Relaxed structures from a DFT study of Ir on Zn's site in ZnO (P63mc)

They can include metastable forms, forms that only their symmetry keeps from distorting, and reference structures, such as a clean host or a free molecule. Many lattices were held, and may come from another functional. Learned potentials proposed many of the starting structures, and made any amorphous part.

A supercell with the defect (1 Ir, 70 O and 69 Zn atoms, charge +3), relaxed in r2SCAN:
140
Lattice="0 11.2078 -5.2115 8.0885 -8.4059 -5.2115 -8.0885 -8.4059 -5.2115" pbc="T T T"
O 0 -9.336 -13.666
O 0 -3.742 -13.552
Zn 0 -7.476 -13.031
Zn -1.742 -4.764 -12.953
Zn 1.741 -4.764 -12.951
Zn -3.376 -1.936 -12.961
Zn 3.375 -1.935 -12.961
O 0.001 -1.871 -11.298
O -3.221 -7.464 -11.051
O 0 -7.462 -11.058
O 3.221 -7.464 -11.05
O -4.836 0.933 -11.058
O 4.835 0.933 -11.058
O -1.609 -10.26 -11.047
O 1.608 -10.26 -11.048
O -1.621 -4.669 -11.028
O 1.622 -4.671 -11.026
O -3.232 -1.878 -11.032
O 3.232 -1.879 -11.032
O -1.602 0.942 -11.012
O 1.602 0.942 -11.013
Zn -0.001 -15.049 -10.521
Zn -1.705 -12.088 -10.509
Zn 1.704 -12.088 -10.51
Zn 0.001 -3.732 -10.454
Zn -1.61 -0.936 -10.459
Zn 1.611 -0.936 -10.458
Zn 0 -9.311 -10.422
Zn -1.612 -6.551 -10.393
Zn 1.612 -6.552 -10.393
Zn -3.236 -3.743 -10.376
Zn 3.237 -3.743 -10.375
Zn -4.85 -0.919 -10.404
Zn 4.85 -0.919 -10.405
Zn -6.46 1.844 -10.444
Zn 6.459 1.844 -10.445
Zn -3.242 1.873 -10.398
Zn 3.242 1.874 -10.398
Zn 0 1.893 -10.345
O -0.001 -13.079 -10.229
O -3.231 -9.344 -8.454
O 3.232 -9.344 -8.454
O -4.85 -6.543 -8.454
O 4.85 -6.543 -8.454
O 0.001 -3.72 -8.494
O -1.598 -0.949 -8.498
O 1.599 -0.949 -8.498
O -6.477 1.868 -8.463
O 6.477 1.868 -8.463
O 0 -9.347 -8.44
O -1.616 -6.54 -8.43
O 1.616 -6.54 -8.429
O -6.446 -3.724 -8.418
O -3.229 -3.736 -8.417
O 3.23 -3.736 -8.417
O 6.447 -3.724 -8.418
O -4.845 -0.93 -8.438
O 4.846 -0.93 -8.438
O -3.239 1.865 -8.432
O 0 1.886 -8.383
O 3.239 1.865 -8.432
O -4.866 4.671 -8.448
O -1.609 4.678 -8.416
O 1.609 4.678 -8.416
O 4.865 4.671 -8.448
O -1.612 -12.138 -8.329
O 1.614 -12.136 -8.333
Ir 0.001 -13.081 -8.145
Zn -4.855 -10.272 -7.819
Zn 4.855 -10.272 -7.819
Zn -3.237 -7.457 -7.808
Zn 3.238 -7.457 -7.808
Zn 0 -7.44 -7.79
Zn -4.827 -4.693 -7.82
Zn -1.598 -4.663 -7.818
Zn 1.599 -4.663 -7.818
Zn 4.827 -4.693 -7.82
Zn -3.22 -1.859 -7.824
Zn 0 -1.872 -7.808
Zn 3.22 -1.859 -7.824
Zn -6.468 -1.835 -7.83
Zn 6.467 -1.835 -7.829
Zn -4.848 0.928 -7.808
Zn -1.619 0.908 -7.831
Zn 1.619 0.908 -7.83
Zn 4.848 0.928 -7.809
Zn -3.208 3.723 -7.815
Zn 3.208 3.722 -7.814
Zn -1.603 6.558 -7.825
Zn 1.602 6.558 -7.825
Zn -1.63 -10.109 -7.724
Zn 1.631 -10.109 -7.725
Zn 0 3.751 -7.746
O -6.456 -7.474 -5.845
O -3.221 -7.477 -5.833
O 0 -7.483 -5.823
O 3.221 -7.477 -5.833
O 6.455 -7.474 -5.846
O -4.849 -4.682 -5.83
O -1.608 -4.683 -5.842
O 1.608 -4.683 -5.843
O 4.849 -4.682 -5.83
O -3.24 -1.867 -5.849
O 0 -1.872 -5.848
O 3.24 -1.867 -5.848
O -1.632 0.916 -5.85
O 1.632 0.916 -5.85
O -3.254 3.736 -5.839
O 3.255 3.736 -5.839
O -1.628 6.558 -5.844
O 1.628 6.558 -5.844
O 0 9.348 -5.846
O 0 3.742 -5.73
Zn 0 1.806 -5.264
Zn -4.83 -6.553 -5.222
Zn 4.83 -6.553 -5.222
Zn -1.605 -6.54 -5.187
Zn 1.605 -6.54 -5.188
Zn -3.205 -3.731 -5.241
Zn 0 -3.737 -5.219
Zn 3.205 -3.731 -5.241
Zn -4.838 -0.918 -5.225
Zn -1.616 -0.95 -5.214
Zn 1.616 -0.949 -5.214
Zn 4.837 -0.917 -5.224
Zn -3.239 1.861 -5.225
Zn 3.239 1.862 -5.225
Zn -1.67 4.704 -5.241
Zn 1.67 4.704 -5.241
Zn 0 7.481 -5.224
O -3.247 -3.73 -3.255
O 3.247 -3.73 -3.255
O 0 -3.726 -3.244
O -1.622 -0.945 -3.239
O 1.622 -0.945 -3.238
O 0 1.84 -3.223
Zn 0 3.734 -3.072
Zn 0 -1.867 -2.614
Zn -1.643 0.911 -2.631
Zn 1.642 0.912 -2.63
